Relaxed structures: Cmc21 ZrGeTe4(010) on P-3m1 SrZn2P2(0001)

2 cells of ZrGeTe4(010) on 6 of SrZn2P2(0001), with [100] along [11-20]; the film is strained by +1.8% and −4.7% in the plane and +2.1% along its normal. The learned potential PET-MAD placed the film on the substrate, for up to three pairs of terminations. DFT then relaxed up to 6 Å on each side of the interface, with the rest of the substrate held and the rest of the film rigid, and the same atoms of each slab alone.

The interface (12 Ge, 48 P, 24 Sr, 48 Te, 48 Zn and 12 Zr atoms), relaxed in r2SCAN+rVV10:
192
Lattice="4.0681 0 0 0 21.1382 0 0 0 67.2" pbc="T T F"
Zn 2.032 1.176 7.268
Zn 4.066 4.699 7.268
Zn 2.032 8.222 7.268
Zn 4.066 11.745 7.268
Zn 2.032 15.268 7.268
Zn 4.066 18.791 7.268
P 4.065 2.349 7.615
P 2.031 5.872 7.615
P 4.065 9.395 7.615
P 2.031 12.918 7.615
P 4.065 16.441 7.615
P 2.031 19.964 7.615
Sr 4.066 0.001 9.681
Sr 2.032 3.524 9.681
Sr 4.066 7.047 9.681
Sr 2.032 10.57 9.681
Sr 4.066 14.093 9.681
Sr 2.032 17.616 9.681
P 2.033 1.174 11.617
P 4.067 4.697 11.617
P 2.033 8.22 11.617
P 4.067 11.743 11.617
P 2.033 15.266 11.617
P 4.067 18.789 11.617
Zn 0 2.349 12.28
Zn 2.034 5.872 12.28
Zn 0 9.395 12.28
Zn 2.034 12.918 12.28
Zn 0 16.441 12.28
Zn 2.034 19.964 12.28
Zn 2.034 1.174 14.123
Zn 0 4.697 14.123
Zn 2.034 8.22 14.123
Zn 0 11.743 14.123
Zn 2.034 15.267 14.123
Zn 0 18.79 14.123
P 0 2.349 14.79
P 2.034 5.872 14.79
P 0 9.395 14.79
P 2.034 12.918 14.79
P 0 16.441 14.79
P 2.034 19.964 14.79
Sr 0 0 16.741
Sr 2.034 3.523 16.741
Sr 0 7.046 16.741
Sr 2.034 10.569 16.741
Sr 0 14.092 16.741
Sr 2.034 17.615 16.741
P 2.034 1.174 18.692
P 0 4.697 18.692
P 2.034 8.22 18.692
P 0 11.743 18.692
P 2.034 15.267 18.692
P 0 18.79 18.692
Zn 0 2.349 19.359
Zn 2.034 5.872 19.359
Zn 0 9.395 19.359
Zn 2.034 12.918 19.359
Zn 0 16.441 19.359
Zn 2.034 19.964 19.359
Zn 2.034 1.174 21.202
Zn 0 4.697 21.202
Zn 2.034 8.22 21.202
Zn 0 11.743 21.202
Zn 2.034 15.267 21.202
Zn 0 18.79 21.202
P 0 2.349 21.869
P 2.034 5.872 21.869
P 0 9.395 21.869
P 2.034 12.918 21.869
P 0 16.441 21.869
P 2.034 19.964 21.869
Sr 0 0 23.82
Sr 2.034 3.523 23.82
Sr 0 7.046 23.82
Sr 2.034 10.569 23.82
Sr 0 14.092 23.82
Sr 2.034 17.615 23.82
P 2.034 1.174 25.772
P 0 4.697 25.772
P 2.034 8.22 25.772
P 0 11.743 25.772
P 2.034 15.267 25.772
P 0 18.79 25.772
Zn 0 2.349 26.439
Zn 2.034 5.872 26.439
Zn 0 9.395 26.439
Zn 2.034 12.918 26.439
Zn 0 16.441 26.439
Zn 2.034 19.964 26.439
Zn 2.034 1.174 28.281
Zn 0 4.697 28.281
Zn 2.034 8.22 28.281
Zn 0 11.743 28.281
Zn 2.034 15.267 28.281
Zn 0 18.79 28.281
P 4.062 2.342 28.938
P 2.031 5.871 28.944
P 2.04 12.911 28.938
P 0.003 16.44 28.944
P 0.001 9.394 28.951
P 2.033 19.963 28.951
Sr 4.065 0.006 30.902
Sr 2.009 3.51 30.874
Sr 4.059 7.041 30.904
Sr 2.037 10.575 30.902
Sr 0.025 14.079 30.874
Sr 2.043 17.61 30.904
P 4.025 4.667 32.85
P 2.077 15.237 32.85
P 2.023 1.177 33
P 2.028 8.234 32.956
P 0.011 11.746 33
P 0.006 18.803 32.956
Zn 4.053 2.345 33.333
Zn 2.009 5.835 33.311
Zn 4.062 9.406 33.343
Zn 2.048 12.914 33.333
Zn 0.025 16.404 33.311
Zn 2.039 19.975 33.343
Te 1.165 6.287 35.929
Te 0.865 16.855 35.929
Te 1.042 3.858 37.211
Te 0.986 14.426 37.211
Te 3.11 8.945 37.472
Te 2.986 19.513 37.473
Zr 3.123 5.92 38.052
Zr 2.974 16.488 38.052
Ge 1.065 9.28 39.233
Ge 0.962 19.849 39.233
Te 3.041 1.459 39.296
Te 3.055 12.027 39.296
Te 1.089 6.763 40.048
Te 0.94 17.331 40.047
Ge 3.055 3.978 40.066
Ge 3.042 14.547 40.066
Zr 1.008 0.649 41.31
Zr 1.019 11.218 41.31
Te 1.014 3.621 41.797
Te 1.014 14.19 41.797
Te 3.046 9.181 42.115
Te 3.046 19.75 42.115
Te 3.05 0.987 43.489
Te 3.05 11.556 43.489
Te 3.046 6.27 44.136
Te 3.046 16.84 44.136
Te 3.046 3.893 45.51
Te 3.046 14.462 45.51
Te 1.012 8.911 45.832
Te 1.012 19.48 45.832
Zr 1.012 5.948 46.32
Zr 1.012 16.517 46.32
Te 1.014 1.447 47.568
Ge 3.045 9.253 47.578
Te 1.014 12.016 47.568
Ge 3.045 19.822 47.578
Ge 1.014 3.966 48.345
Ge 1.014 14.535 48.345
Te 3.046 6.733 48.356
Te 3.046 17.302 48.356
Zr 3.05 0.66 49.604
Zr 3.05 11.229 49.604
Te 3.048 3.621 50.093
Te 3.048 14.19 50.093
Te 1.012 9.181 50.412
Te 1.012 19.75 50.412
Te 1.016 0.987 51.786
Te 1.016 11.556 51.786
Te 1.012 6.27 52.432
Te 1.012 16.84 52.432
Te 1.012 3.893 53.807
Te 1.012 14.462 53.807
Te 3.046 8.911 54.129
Te 3.046 19.48 54.129
Zr 3.046 5.948 54.616
Zr 3.046 16.517 54.616
Te 3.05 1.478 55.877
Ge 1.01 9.288 55.85
Te 3.05 12.047 55.877
Ge 1.01 19.857 55.85
Te 1.01 6.761 56.627
Te 1.01 17.33 56.627
Ge 3.049 4.005 56.661
Ge 3.049 14.574 56.661
Zr 1.017 0.641 57.894
Zr 1.017 11.21 57.894
Te 1.015 3.655 58.403
Te 1.015 14.224 58.403
Te 3.048 9.147 58.725
Te 3.048 19.716 58.725
Te 3.054 0.997 60.009
Te 3.054 11.566 60.009

The strained slab of Cmc21 ZrGeTe4(010) alone (12 Ge, 48 Te and 12 Zr atoms), relaxed in r2SCAN+rVV10:
72
Lattice="4.0681 0 0 0 21.1382 0 0 0 38.4" pbc="T T F"
Te 1.015 6.228 7.122
Te 1.015 16.797 7.122
Te 1.014 3.836 8.438
Te 1.015 14.404 8.438
Te 3.047 8.903 8.729
Te 3.048 19.471 8.729
Zr 3.048 5.895 9.266
Zr 3.049 16.463 9.265
Te 3.047 1.43 10.537
Ge 1.013 9.247 10.481
Te 3.047 11.999 10.537
Ge 1.014 19.816 10.481
Ge 3.048 3.955 11.298
Te 1.014 6.728 11.274
Ge 3.048 14.524 11.298
Te 1.015 17.297 11.274
Zr 1.012 0.621 12.546
Zr 1.012 11.19 12.546
Te 1.013 3.592 13.03
Te 1.013 14.161 13.03
Te 3.045 9.152 13.348
Te 3.045 19.721 13.348
Te 3.048 0.958 14.722
Te 3.048 11.527 14.722
Te 3.044 6.242 15.369
Te 3.044 16.811 15.369
Te 3.044 3.864 16.744
Te 3.044 14.433 16.744
Te 1.011 8.882 17.065
Te 1.011 19.451 17.065
Zr 1.011 5.919 17.553
Zr 1.011 16.488 17.553
Te 1.012 1.418 18.801
Ge 3.043 9.224 18.811
Te 1.012 11.987 18.801
Ge 3.043 19.793 18.811
Ge 1.013 3.937 19.578
Te 3.045 6.704 19.589
Ge 1.013 14.506 19.578
Te 3.045 17.273 19.589
Zr 3.048 0.631 20.837
Zr 3.048 11.201 20.837
Te 3.047 3.592 21.326
Te 3.047 14.161 21.326
Te 1.01 9.152 21.645
Te 1.01 19.721 21.645
Te 1.014 0.958 23.019
Te 1.014 11.527 23.019
Te 1.01 6.242 23.666
Te 1.01 16.811 23.666
Te 1.01 3.864 25.04
Te 1.01 14.433 25.04
Te 3.045 8.882 25.362
Te 3.045 19.451 25.362
Zr 3.045 5.919 25.849
Zr 3.045 16.488 25.849
Te 3.049 1.45 27.11
Ge 1.008 9.259 27.084
Te 3.049 12.019 27.11
Ge 1.008 19.828 27.084
Ge 3.048 3.976 27.894
Te 1.009 6.732 27.86
Ge 3.048 14.545 27.894
Te 1.009 17.301 27.86
Zr 1.016 0.612 29.127
Zr 1.016 11.181 29.127
Te 1.013 3.626 29.636
Te 1.013 14.195 29.636
Te 3.047 9.118 29.958
Te 3.047 19.687 29.958
Te 3.053 0.968 31.242
Te 3.053 11.537 31.242
